Relaxed structures: amorphous SiO2/HfO2 with an oxide layer of 75% Yb and 25% P

Each slab has the added oxide between SiO2 below and HfO2 above. Learned potentials melted, quenched and relaxed it. DFT then relaxed only its middle, for up to 12 steps.

A slab (Hf24O110P2Si24Yb6), relaxed in r2SCAN:
166
Lattice="10.5 0 0 0 10.5 0 0 0 30" pbc="T T F"
O 3.506 0.895 5.497
O 6.03 0.002 5.624
O 0.724 1.404 5.647
O 8.492 1.073 5.725
O 3.828 8.836 5.936
Si 4.524 10.298 6.16
Si 2.151 1.126 6.379
Si 9.848 1.529 6.504
O 1.508 7.546 6.497
Si 7.138 0.727 6.569
O 4.62 3.964 6.609
O 7.426 4.479 6.553
O 1.972 4.996 6.706
O 9.909 5.659 6.787
O 9.697 3.078 6.911
Si 2.565 8.672 6.98
O 6.497 2.115 7.14
O 1.912 10.171 7.101
Si 6.124 3.7 7.212
Si 0.924 6.165 7.171
O 2.488 2.455 7.275
Si 3.104 3.962 7.276
Si 8.919 4.444 7.259
O 4.598 0.019 7.798
O 9.974 0.565 7.817
O 7.571 10.186 7.753
O 3.237 8.404 8.454
Si 8.942 10.105 8.635
O 3.309 4.565 8.741
O 0.801 6.593 8.74
O 6.092 4.233 8.755
O 8.658 4.427 8.877
O 9.435 8.549 8.87
Si 4.135 9.627 9.083
Si 7.285 4.626 9.747
Si 0.037 7.64 9.741
O 3.118 0.106 9.871
O 8.57 0.386 10.003
O 5.335 9.215 10.037
O 0.554 1.015 10.26
Si 3.323 3.991 10.32
O 7.061 6.104 10.276
O 2.518 2.572 10.452
Si 2.126 1.056 10.66
O 1.117 8.606 10.68
O 7.355 3.509 10.904
O 4.756 3.561 11.025
O 9.946 6.87 11.028
Si 9.63 0.966 11.058
O 2.508 5.056 11.19
O 5.832 1.016 11.296
Si 5.884 9.882 11.431
O 9.263 2.313 11.801
Yb 7.962 7.058 11.783
O 7.188 9.052 11.825
Si 5.267 2.372 12.037
Si 0.833 9.568 12.016
O 9.879 10.231 12.117
O 2.007 0.218 12.155
Yb 1.798 6.532 12.307
Si 8.105 3.374 12.36
O 4.73 9.609 12.579
O 8.323 4.986 12.716
O 3.681 7.156 12.831
O 4.053 2.087 13.043
O 6.628 2.711 13.081
O 0.874 8.529 13.278
Si 4.576 8.291 13.494
O 8.822 7.434 13.883
O 8.827 2.992 14.047
O 5.996 7.921 14.197
O 0.582 6.321 14.347
Yb 3.026 1.01 14.427
Si 10.376 7.811 14.402
O 0.861 1.628 14.504
O 7.771 0.081 14.56
O 3.528 8.953 14.671
Yb 8.899 5.197 14.763
Hf 7.082 1.809 15.006
Si 10.128 2.458 15.041
Hf 7.642 8.735 15.037
O 5.331 0.978 15.364
O 0.08 3.975 15.584
O 9.975 8.752 15.632
O 7.031 4.719 15.754
O 2.696 6.822 15.929
P 3.291 8.215 16.047
O 9.003 1.944 16.16
O 3.064 1.897 16.379
O 9.632 6.341 16.497
Hf 1.031 5.569 16.635
O 4.644 8.248 16.74
O 2.277 9.129 16.717
O 6.472 2.684 16.945
O 7.678 8.314 16.936
P 6.486 4.249 17.103
O 2.471 4.352 17.411
Yb 4.931 1.217 17.478
O 5.161 4.795 17.547
Si 2.321 2.703 17.596
Hf 9.461 7.92 17.741
O 0.855 2.1 17.874
Yb 9.392 2.915 18.061
O 7.576 4.444 18.199
O 0.044 4.63 18.211
O 6.479 10.261 18.17
O 0.994 6.945 18.296
O 0.21 9.437 18.463
O 3.509 2.536 18.75
Hf 2.143 8.625 18.726
Hf 5.437 8.557 18.656
O 3.727 10.104 18.665
O 6.421 6.994 19.131
O 3.628 7.167 19.066
Hf 3.811 5.128 19.292
O 9.062 6.811 19.406
O 8.893 1.472 19.486
O 5.513 1.543 19.923
Hf 0.162 5.572 19.894
Hf 0.06 0.337 19.968
Hf 7.143 0.392 19.989
Hf 7.336 5.544 19.975
Hf 3.508 0.963 20.178
O 2.066 4.792 20.233
O 1.662 1.533 20.339
O 5.468 4.622 20.319
O 9.058 4.386 20.429
O 5.666 9.39 20.476
O 1.891 9.473 20.472
O 8.9 9.676 20.5
O 0.223 0.283 22.075
O 3.718 0.281 22.079
O 7.221 0.282 22.081
O 0.224 5.532 22.071
O 3.709 5.532 22.071
O 7.214 5.531 22.067
O 0.223 3.005 22.273
O 3.721 3.005 22.272
O 7.225 3.006 22.269
O 0.217 8.257 22.266
O 3.716 8.256 22.272
O 7.218 8.256 22.263
Hf 1.971 4.123 22.559
Hf 5.471 4.122 22.553
Hf 8.974 4.12 22.556
Hf 1.967 9.373 22.56
Hf 5.468 9.373 22.563
Hf 8.969 9.373 22.559
Hf 0.223 1.534 23.663
Hf 3.722 1.536 23.662
Hf 7.224 1.539 23.662
Hf 0.217 6.787 23.656
Hf 3.714 6.784 23.657
Hf 7.216 6.786 23.652
O 1.97 0.242 24.034
O 5.471 0.243 24.036
O 8.976 0.243 24.032
O 1.968 5.493 24.033
O 5.464 5.492 24.022
O 8.967 5.495 24.023
O 1.974 2.685 24.09
O 5.475 2.685 24.082
O 8.972 2.686 24.089
O 1.963 7.936 24.086
O 5.469 7.933 24.084
O 8.964 7.935 24.083

A slab (Hf24O110P2Si24Yb6), relaxed in r2SCAN:
166
Lattice="10.5 0 0 0 10.5 0 0 0 29" pbc="T T F"
O 4.682 3.587 5.14
O 3.889 1.062 5.224
O 5.248 6.187 5.218
O 7.399 4.626 5.252
O 4.439 8.883 5.314
O 2.062 2.992 5.577
Si 5.783 4.693 5.636
O 0.279 1.008 5.657
O 9.86 3.636 5.828
Si 3.622 2.554 5.863
O 8.658 9.953 5.913
O 9.553 6.292 5.986
Si 5.192 7.603 6.012
Si 4.602 10.347 6.022
Si 0.587 2.57 6.149
O 6.201 0.14 6.189
Si 8.778 4.847 6.153
O 6.732 8.081 6.29
O 0.325 8.695 6.424
Si 10.162 10.208 6.454
Si 7.301 9.563 6.692
Si 10.303 7.266 7.078
O 5.727 4.439 7.228
O 4.367 7.405 7.383
O 3.867 2.398 7.483
O 4.069 10.345 7.567
O 8.222 4.952 7.699
O 1.017 6.368 7.694
O 0.714 2.523 7.765
O 10.142 0.188 8.008
O 9.318 7.638 8.322
O 7.586 9.566 8.295
Si 6.739 4.906 8.386
Si 4.22 1.172 8.509
Si 10.347 1.604 8.776
O 8.814 2.173 8.849
Si 4.479 6.776 8.856
O 5.956 6.165 9.02
O 3.198 5.763 9.07
O 5.681 1.044 9.197
Si 1.64 6.263 9.198
Si 8.395 8.504 9.304
O 6.746 3.774 9.499
O 3.101 1.353 9.64
Si 7.99 2.912 10.021
O 0.577 5.331 9.955
O 4.325 7.965 9.954
O 1.751 7.607 10.135
O 7.785 7.316 10.305
O 0.371 1.714 10.358
O 9.133 9.447 10.397
Si 6.145 0.851 10.754
O 8.969 3.918 10.766
Si 3.034 8.278 10.881
O 7.323 1.9 11.063
O 2.742 9.844 11.081
Si 3.283 0.858 11.171
Si 10.18 4.859 11.2
O 6.712 9.908 11.207
O 4.805 1.146 11.592
Si 8.25 9.648 11.77
Si 0.779 2.26 11.873
Si 7.987 6.857 11.882
O 0.692 3.887 12.011
O 9.44 6.041 12.038
O 2.347 1.773 12.121
O 3.381 7.77 12.394
O 8.826 0.302 12.626
O 6.793 6.102 12.652
O 8.222 8.274 12.654
O 0.243 1.738 13.293
O 3.786 10.335 13.578
Si 3.511 8.733 13.728
O 6.354 1.784 14.049
Yb 8.961 1.131 14.428
Yb 5.571 6.119 14.354
Yb 2.054 1.055 14.508
O 8.289 3.404 14.53
O 2.099 8.718 14.493
O 4.833 8.21 14.552
P 6.849 2.892 14.974
O 2.33 3.249 14.968
O 5.928 4.075 15.068
O 7.536 9.973 15.072
Yb 5.401 10.471 15.121
O 9.768 7.454 15.173
Yb 9.111 5.271 15.466
O 3.311 5.629 15.521
O 0.842 5.217 15.57
O 7.229 6.532 15.618
O 0.19 0.64 15.666
P 2.228 4.523 15.753
Yb 1.213 7.62 15.94
Hf 8.213 8.337 15.901
O 3.523 0.722 16.051
O 7.229 2.062 16.246
O 2.426 4.231 17.287
O 8.469 4.6 17.355
O 1.424 9.319 17.438
O 5.73 9.877 17.367
O 5.336 7.228 17.507
O 8.773 9.762 17.471
O 8.636 7.253 17.585
Hf 0.095 0.411 17.659
O 5.37 4.706 17.745
O 1.944 6.827 17.726
O 5.307 1.79 17.883
Hf 6.998 6.048 17.947
Hf 3.545 0.869 18.021
Hf 7.179 0.856 18.011
Hf 3.745 6.031 17.957
O 1.595 1.697 18.136
O 9.192 1.807 18.142
Hf 8.762 3.542 19.075
Hf 5.384 8.665 19.054
Hf 5.355 3.331 19.189
Hf 1.935 3.449 19.16
Hf 1.732 8.3 19.186
Hf 8.898 8.492 19.215
O 7.117 2.319 19.41
O 3.691 7.472 19.399
O 7.023 7.486 19.43
O 3.629 9.973 19.445
O 3.582 2.312 19.496
O 0.111 4.241 19.507
O 0.019 7.423 19.527
O 3.494 4.802 19.589
O 7.139 4.816 19.608
O 0.03 10.006 19.567
O 7.087 10.055 19.598
O 1.829 3.611 21.248
O 5.327 3.611 21.247
O 1.838 8.862 21.244
O 5.339 8.861 21.248
O 8.834 8.863 21.245
O 8.823 3.613 21.25
O 1.831 0.891 21.438
O 5.332 0.889 21.445
O 8.831 0.893 21.441
O 1.832 6.14 21.442
O 5.334 6.141 21.444
O 8.833 6.141 21.443
Hf 0.081 5.027 21.73
Hf 3.582 5.027 21.729
Hf 7.081 5.026 21.732
Hf 0.081 10.278 21.723
Hf 3.581 10.277 21.728
Hf 7.082 10.277 21.731
Hf 1.829 2.362 22.831
Hf 5.328 2.365 22.833
Hf 8.828 2.363 22.834
Hf 1.835 7.615 22.83
Hf 5.336 7.614 22.834
Hf 8.835 7.614 22.831
O 0.074 3.659 23.204
O 3.577 3.662 23.205
O 7.072 3.659 23.208
O 0.084 8.91 23.197
O 3.586 8.913 23.205
O 7.087 8.91 23.207
O 0.081 1.216 23.255
O 3.576 1.219 23.253
O 7.08 1.216 23.259
O 0.085 6.468 23.258
O 3.584 6.471 23.253
O 7.086 6.467 23.259

A slab (Hf24O110P2Si24Yb6), relaxed in r2SCAN:
166
Lattice="10.5 0 0 0 10.5 0 0 0 29" pbc="T T F"
O 6.337 0.711 5.149
O 6.951 3.549 5.079
O 4.456 2.57 5.45
O 8.089 6.135 5.405
O 9.718 8.455 5.462
Si 6.037 2.273 5.59
O 7.079 8.586 5.631
O 1.895 8.942 5.613
O 0.237 0.528 5.756
Si 8.378 7.651 5.997
O 2.039 2.406 6.086
Si 7.242 4.876 6.051
O 3.613 6.975 6.141
Si 0.393 9.435 6.055
O 4.548 9.423 6.12
Si 6.135 9.835 6.07
O 5.799 5.492 6.445
Si 3.227 8.515 6.468
O 9.952 2.892 6.577
Si 0.662 1.818 6.662
Si 3.451 2.865 6.705
O 3.433 4.455 6.987
Si 4.321 5.8 7.011
O 6.229 2.314 7.188
O 8.01 4.345 7.396
O 8.595 7.397 7.584
O 6.647 10.227 7.568
O 0.296 9.447 7.668
Si 8.977 3.139 7.86
O 2.76 8.645 8.042
O 3.767 2.085 8.123
Si 6.831 1.205 8.189
O 0.946 1.65 8.273
O 8.358 1.677 8.291
O 4.397 6.359 8.507
Si 1.286 8.733 8.73
O 0.512 7.299 8.906
Si 9.369 7.505 8.997
O 9.842 3.512 9.175
O 5.951 1.292 9.515
Si 0.767 2.78 9.479
Si 4.369 1.722 9.649
O 1.716 4.101 9.748
O 9.093 8.961 9.689
O 8.628 6.402 9.94
Si 4.438 6.659 10.074
O 1.636 9.286 10.196
O 3.661 0.37 10.258
O 4.099 8.189 10.398
O 5.977 6.305 10.514
O 4.316 2.945 10.662
O 0.894 1.882 10.832
Si 3.135 9.458 10.828
O 3.602 5.54 10.951
Si 2.018 4.968 11.118
Si 7.501 6.653 11.07
Si 8.833 9.299 11.273
O 8.264 0.303 11.466
O 1.234 6.279 11.572
O 7.671 8.157 11.666
Yb 5.659 4.176 11.767
O 7.011 2.66 11.994
O 10.143 9.131 12.137
O 1.689 3.866 12.329
O 7.536 5.584 12.257
Si 7.204 1.139 12.361
Si 1.092 2.357 12.358
O 2.991 9.247 12.444
O 5.882 0.261 12.486
Yb 0.976 7.824 12.928
O 10.223 1.928 13.101
O 2.207 1.539 13.269
O 5.16 4.736 13.698
Yb 4.709 9.761 13.704
O 7.823 1.218 14.018
O 9.696 7.279 14.145
O 4.451 1.728 14.232
Yb 7.768 6.466 14.162
O 6.209 8.283 14.178
Si 9.46 1.223 14.346
P 2.965 1.677 14.598
O 8.209 4.37 14.755
O 9.922 10.362 15.016
O 1.604 7.896 15.126
Si 4.87 5.164 15.198
O 2.812 0.324 15.343
O 9.695 2.424 15.483
O 2.526 2.819 15.48
O 3.44 5.841 15.504
Yb 6.052 1.877 15.651
O 5.993 6.222 15.732
Yb 10.111 8.422 15.805
P 8.821 3.617 15.883
O 5.436 10.248 15.878
Hf 6.085 8.226 16.13
O 4.96 3.811 16.17
O 8.155 7.569 16.393
Hf 2.467 7.115 16.658
O 7.683 2.942 16.783
O 4.131 8.333 16.846
O 9.568 4.466 16.896
Hf 3.588 10.356 17.222
Hf 3.363 3.378 17.392
O 4.931 1.644 17.527
O 0.637 7.02 17.694
O 1.939 9.234 17.686
O 2.319 5.053 17.766
O 2.335 1.712 17.994
O 6.657 8.586 18.084
O 6.972 5.4 18.202
Hf 8.198 7.205 18.406
Hf 8.369 3.889 18.591
O 9.447 8.687 18.837
O 9.661 2.408 18.895
O 4.446 3.655 19.148
Hf 0.903 5.461 19.173
O 9.386 5.538 19.206
O 4.291 10.312 19.196
O 4.461 6.947 19.322
Hf 0.826 8.718 19.279
Hf 5.483 1.584 19.528
Hf 0.907 1.858 19.455
Hf 5.524 5.32 19.553
Hf 5.447 8.673 19.608
O 6.916 3.328 19.924
O 1.415 0.009 20.029
O 6.702 0.132 20.001
O 1.586 3.638 19.974
O 1.678 7.048 20.037
O 6.954 7.104 20.085
O 0.435 1.788 21.631
O 5.684 1.788 21.637
O 0.435 5.288 21.632
O 5.684 5.287 21.638
O 0.436 8.787 21.633
O 5.685 8.787 21.637
O 2.962 1.783 21.833
O 8.21 1.783 21.833
O 2.962 5.283 21.831
O 8.211 5.284 21.832
O 2.964 8.783 21.829
O 8.213 8.782 21.833
Hf 1.851 0.033 22.116
Hf 7.1 0.032 22.122
Hf 1.85 3.533 22.116
Hf 7.099 3.533 22.121
Hf 1.85 7.033 22.115
Hf 7.099 7.033 22.121
Hf 4.435 1.781 23.222
Hf 9.688 1.782 23.217
Hf 4.434 5.282 23.221
Hf 9.687 5.282 23.218
Hf 4.435 8.781 23.22
Hf 9.688 8.781 23.219
O 0.482 0.036 23.589
O 3.29 0.032 23.644
O 5.731 0.035 23.594
O 8.542 0.032 23.645
O 0.482 3.534 23.588
O 3.29 3.533 23.643
O 5.731 3.534 23.595
O 8.542 3.533 23.643
O 0.483 7.035 23.59
O 3.289 7.032 23.643
O 5.731 7.036 23.595
O 8.542 7.032 23.646

A slab (Hf24O110P2Si24Yb6), relaxed in r2SCAN:
166
Lattice="10.5 0 0 0 10.5 0 0 0 30" pbc="T T F"
O 7.549 8.555 5.473
O 10.416 8.448 5.61
O 9.002 6.321 5.654
O 5.518 10.246 5.817
O 6.22 2.295 6.005
Si 8.935 7.883 6.014
O 3.552 1.296 6.115
O 8.865 1.651 6.198
O 2.268 9.375 6.226
O 0.997 1.225 6.343
O 2.024 6.709 6.267
O 0.493 4.634 6.413
Si 5.123 1.172 6.495
O 8.237 4.099 6.464
Si 1.264 8.144 6.514
Si 6.49 9.203 6.552
Si 2.34 0.419 6.749
Si 7.66 2.62 6.717
Si 9.44 5.14 6.683
Si 1.809 5.321 7.133
Si 10.136 1.412 7.168
O 3.163 4.462 7.436
O 5.609 8.139 7.407
O 8.773 8.165 7.623
O 7.305 10.165 7.6
O 9.89 0.076 8.046
O 5.156 1.197 8.133
O 0.75 8.021 8.063
O 10.246 2.674 8.197
O 9.471 5.821 8.16
O 7.465 2.416 8.321
Si 8.641 9.618 8.325
O 2.434 0.303 8.359
O 1.423 5.681 8.686
O 5.323 3.706 8.833
Si 4.047 4.688 8.828
O 4.529 6.225 8.839
Si 0.167 6.698 8.859
Si 5.025 7.752 8.883
Si 6.013 2.256 9.03
O 3.753 8.69 9.3
Si 2.821 10.01 9.718
Si 10.231 2.761 9.831
O 6.213 7.738 9.973
O 8.593 9.63 9.974
O 3.288 4.495 10.239
O 1.289 2.768 10.264
O 9.635 4.166 10.417
O 9.483 1.535 10.521
O 6.153 1.76 10.526
O 10.433 6.733 10.477
O 1.712 9.204 10.535
O 3.473 0.698 10.628
Si 9.015 0.148 11.223
Si 2.219 3.723 11.162
Yb 2.332 7.349 11.298
O 5.602 9.722 11.342
Si 10.194 5.329 11.4
Si 5.71 8.124 11.486
Si 6.128 0.673 11.742
O 1.298 4.984 11.754
O 4.298 7.454 11.792
O 7.699 0.508 12.135
Si 3.398 1.216 12.181
O 2.951 2.795 12.24
O 10.178 10.121 12.207
O 6.884 7.759 12.545
O 9.304 5.566 12.676
O 4.945 1.194 12.756
O 2.256 0.323 12.873
O 1.423 8.158 12.973
Si 1.017 9.771 13.084
P 6.831 7.75 14.128
Si 9.067 5.738 14.338
O 8.229 7.186 14.48
O 5.757 6.811 14.559
O 6.689 9.201 14.577
O 0.787 9.761 14.677
O 10.489 6.144 14.934
O 8.324 4.483 14.961
Hf 1.269 7.605 15.133
O 2.934 6.793 15.312
O 3.87 9.941 15.569
O 2.958 2.225 16.038
Hf 5.617 10.05 16.226
Yb 2.035 10.498 16.35
Yb 7.18 3.329 16.355
Yb 4.686 6.57 16.424
O 6.301 1.405 16.682
O 1.376 4.222 16.67
P 1.904 2.837 16.916
O 5.912 4.849 16.919
O 5.861 8.236 16.926
O 1.141 8.531 16.86
O 0.792 1.706 16.964
O 2.267 2.852 18.465
O 7.406 3.158 18.464
O 4.818 10.29 18.513
O 2.23 6.73 18.61
O 2.14 10.28 18.556
O 4.94 6.521 18.744
O 10.105 6.749 18.659
O 7.357 10.216 18.675
O 4.869 3.063 18.849
Yb 0.904 4.972 18.766
O 10.137 10.152 18.82
O 10.158 3.089 18.858
Hf 0.948 8.38 18.894
Hf 6.188 1.382 18.952
Hf 5.959 4.734 18.981
Yb 6.062 8.496 19.014
Hf 0.773 1.339 19.148
O 7.651 5.144 19.986
Hf 8.762 3.224 20.209
Hf 3.457 6.648 20.217
O 7.729 8.224 20.227
Hf 8.703 10.125 20.21
Hf 3.49 10.185 20.196
Hf 3.469 3.097 20.301
O 2.412 4.814 20.295
Hf 8.991 6.676 20.312
O 7.606 1.499 20.402
O 2.356 8.462 20.377
O 2.296 1.402 20.532
O 4.88 1.303 20.675
O 4.879 4.852 20.732
O 10.1 4.909 20.725
O 10.195 8.392 20.711
O 4.792 8.45 20.699
O 10.049 1.38 20.75
O 3.686 3.146 22.365
O 8.938 3.15 22.355
O 3.687 6.643 22.365
O 8.939 6.642 22.355
O 3.691 10.143 22.363
O 8.942 10.142 22.355
O 0.966 3.138 22.557
O 6.213 3.142 22.56
O 0.966 6.638 22.559
O 6.215 6.641 22.561
O 0.968 10.139 22.554
O 6.216 10.141 22.556
Hf 5.103 1.39 22.849
Hf 10.356 1.387 22.839
Hf 10.352 4.888 22.842
Hf 5.104 8.392 22.848
Hf 10.355 8.387 22.84
Hf 5.101 4.892 22.85
Hf 2.437 3.137 23.949
Hf 7.691 3.141 23.943
Hf 2.438 6.637 23.949
Hf 7.692 6.639 23.944
Hf 2.438 10.137 23.947
Hf 7.692 10.14 23.941
O 3.734 1.391 24.32
O 8.986 1.393 24.309
O 3.731 4.892 24.323
O 8.984 4.893 24.316
O 3.733 8.39 24.32
O 8.986 8.39 24.311
O 1.291 1.386 24.37
O 6.546 1.39 24.37
O 1.29 4.886 24.372
O 6.544 4.891 24.373
O 1.291 8.389 24.371
O 6.545 8.392 24.371

A slab (Hf24O110P2Si24Yb6), relaxed in r2SCAN:
166
Lattice="10.5 0 0 0 10.5 0 0 0 29" pbc="T T F"
O 5.884 4.93 5.014
O 6.747 2.186 5.1
O 7.482 9.965 5.166
O 4.007 6.961 5.298
O 6.456 7.503 5.312
O 4.28 2.982 5.463
O 2.08 8.963 5.506
O 2.395 1.121 5.582
O 1.597 6.34 5.636
Si 5.82 3.424 5.67
O 1.711 3.65 5.666
Si 5.43 6.338 5.742
Si 7.099 0.85 5.966
Si 2.645 7.499 5.988
O 8.898 7.745 6.025
Si 7.484 8.54 5.978
Si 2.865 2.581 6.103
O 9.919 5.189 6.085
Si 1.023 4.974 6.277
Si 1.762 10.338 6.337
O 0.201 0.15 6.666
O 5.765 0.5 6.866
Si 9.241 6.435 6.915
O 8.332 1.097 6.986
O 6.34 3.605 7.211
O 5.428 6.012 7.357
O 7.07 8.876 7.526
O 7.943 5.783 7.606
O 2.886 7.628 7.592
O 3.097 2.569 7.702
Si 9.657 0.679 7.797
O 2.472 10.2 7.78
O 1.308 4.886 7.879
Si 6.574 5.019 7.993
O 10.321 6.966 8.036
Si 6.027 9.979 8.117
Si 3.154 8.936 8.514
O 10.076 2.051 8.591
O 4.735 9.194 8.645
O 9.329 10.01 8.824
Si 0.613 5.884 8.958
O 6.649 0.314 9.293
Si 3.226 2.434 9.323
O 6.505 4.914 9.59
O 4.292 3.572 9.826
O 1.761 2.697 9.946
O 1.729 6.516 9.881
O 10.105 5.203 10.037
O 3.743 1.083 10.119
Si 0.298 2.024 10.097
O 2.667 8.808 10.055
Si 9.451 10.053 10.445
Si 5.754 3.805 10.472
O 0.309 0.486 10.645
O 6.707 2.522 10.613
Si 6.854 0.913 10.747
O 9.264 8.539 10.866
Si 2.116 7.615 10.985
O 8.333 0.507 11.181
O 10.095 2.95 11.249
Si 10.239 4.533 11.518
O 5.716 0.366 11.746
Si 4.131 0.763 11.703
O 3.241 6.751 11.896
O 5.637 4.346 12.026
O 1.161 4.972 12.237
O 1.084 8 12.165
O 4.046 2.223 12.47
O 9.078 5.17 12.463
Yb 9.394 7.467 12.547
O 3.325 10.196 12.55
Si 2.452 5.695 12.895
Si 4.642 3.552 13.098
O 3.439 4.557 13.489
O 7.327 7.021 13.521
O 8.985 9.387 13.55
Yb 7.405 4.725 13.869
Yb 2.9 8.698 13.904
O 2.188 6.628 14.186
O 5.024 8.053 14.269
O 5.586 3.496 14.399
O 0.764 10.063 14.417
P 9.979 9.246 14.641
P 6.362 7.452 14.678
O 10.296 7.731 14.765
O 8.472 3.762 15.337
O 6.124 6.028 15.306
O 0.801 2.237 15.495
O 7.127 8.356 15.649
O 0.254 5.187 16.011
Hf 1.273 6.782 15.977
O 2.238 8.826 16.131
O 9.552 9.729 16.08
Yb 4.758 4.443 16.184
Hf 0.81 0.55 16.317
Hf 9.998 3.425 16.458
O 3.061 5.803 16.65
O 3.532 2.862 16.76
Hf 8.021 8.862 17.422
O 10.079 1.397 17.638
O 9.132 7.057 17.765
O 6.188 4.391 17.876
O 7.038 10.484 17.924
O 1.986 0.501 18.034
O 1.237 7.209 18.053
O 6.693 7.409 18.145
O 1.264 3.955 18.165
O 9.068 3.968 18.281
Yb 2.728 8.931 18.291
Hf 2.777 2.414 18.423
Hf 7.856 5.65 18.468
Hf 2.562 5.616 18.562
O 9.396 9.22 19.028
O 4.596 9.459 19.081
O 4.542 1.843 19.211
O 3.727 7.075 19.163
O 3.65 4.164 19.344
Yb 0.166 0.405 19.541
Hf 5.976 0.396 19.499
Hf 10.341 7.506 19.533
Hf 5.557 3.688 19.651
Hf 10.495 4.095 19.732
Hf 5.516 7.691 19.7
O 9.217 5.813 19.988
O 1.328 9.081 20.035
O 1.17 2.306 20.117
O 6.492 5.642 20.114
O 6.843 2.212 20.177
O 1.25 5.679 20.161
O 6.79 9.174 20.267
O 5.42 0.448 21.793
O 0.169 0.451 21.791
O 0.165 3.938 21.801
O 5.416 3.938 21.795
O 0.167 7.437 21.791
O 5.418 7.438 21.789
O 2.693 0.441 21.982
O 7.943 0.445 21.989
O 2.69 3.937 21.995
O 7.941 3.942 21.998
O 2.689 7.435 21.98
O 7.941 7.443 21.986
Hf 1.574 2.188 22.281
Hf 6.825 2.192 22.283
Hf 1.573 5.685 22.28
Hf 6.825 5.691 22.278
Hf 1.578 9.189 22.268
Hf 6.828 9.193 22.276
Hf 4.159 0.438 23.372
Hf 9.413 0.442 23.376
Hf 4.161 3.936 23.378
Hf 9.409 3.941 23.384
Hf 4.158 7.436 23.368
Hf 9.409 7.441 23.373
O 5.449 5.69 23.744
O 0.201 9.193 23.735
O 5.449 9.189 23.74
O 0.201 2.188 23.755
O 3.01 2.184 23.807
O 5.449 2.19 23.752
O 8.262 2.191 23.812
O 0.2 5.693 23.752
O 3.011 5.691 23.804
O 8.26 5.696 23.806
O 3.011 9.186 23.793
O 8.262 9.192 23.804
